Relaxed crystal structures

K2ZnSn (Cmcm), relaxed in HSE06:
{"group": "Cmcm", "cell": {"a": 10.954, "b": 8.311, "c": 6.387}, "sites": [["K", "8g", 0.1703, 0.6458, 0.25], ["Zn", "4a", 0, 0, 0], ["Sn", "4c", 0, 0.2484, 0.25]]}

Cs2ZnSn (Cmcm), relaxed in HSE06:
{"group": "Cmcm", "cell": {"a": 12.122, "b": 8.405, "c": 7.078}, "sites": [["Cs", "8g", 0.165, 0.658, 0.25], ["Zn", "4a", 0, 0, 0], ["Sn", "4c", 0, 0.228, 0.25]]}

Cs2ZnPb (Cmcm), relaxed in HSE06:
{"group": "Cmcm", "cell": {"a": 12.235, "b": 8.461, "c": 7.179}, "sites": [["Cs", "8g", 0.1652, 0.6611, 0.25], ["Zn", "4a", 0, 0, 0], ["Pb", "4c", 0, 0.2351, 0.25]]}

Cs2Zn3Sn2 (I213), relaxed in HSE06:
{"group": "I2_13", "cell": {"a": 10.38}, "sites": [["Cs", "8a", -0.0305, -0.0305, -0.0305], ["Zn", "12b", 0.2232, 0, 0.25], ["Sn", "8a", 0.2495, 0.2495, 0.2495]]}

CsRbZnPb (Pnma), relaxed in HSE06:
{"group": "Pbnm", "cell": {"a": 11.923, "b": 8.451, "c": 6.992}, "sites": [["Cs", "4c", 0.176, 0.6469, 0.25], ["Rb", "4c", 0.8421, 0.6659, 0.25], ["Zn", "4a", 0, 0, 0], ["Pb", "4c", -0.0162, 0.2395, 0.25]]}

Cs4Zn2PbSn (Pmmn), relaxed in HSE06:
{"group": "Pmmn", "origin": 2, "cell": {"a": 12.182, "b": 7.122, "c": 8.434}, "sites": [["Cs", "4f", 0.4157, 0.25, 0.4099], ["Cs", "4f", 0.4145, 0.75, 0.0912], ["Zn", "4e", 0.25, 0.9975, 0.7462], ["Sn", "2b", 0.25, 0.75, 0.5171], ["Pb", "2a", 0.25, 0.25, 0.9807]]}

Cs2ZnPb (P63/mmc), relaxed in HSE06:
{"group": "P6_3/mmc", "cell": {"a": 4.974, "c": 22.105}, "sites": [["Cs", "4f", "1/3", "2/3", 0.6288], ["Zn", "2b", 0, 0, 0.25], ["Pb", "2c", "1/3", "2/3", 0.25]]}

Cs2ZnPb (P42/m), relaxed in HSE06:
{"group": "P4_2/m", "cell": {"a": 7.82, "c": 12.504}, "sites": [["Cs", "8k", 0.6929, 0.2186, 0.1654], ["Zn", "2a", 0, 0, 0], ["Zn", "2c", 0, 0.5, 0], ["Pb", "4j", 0.2353, 0.2524, 0]]}
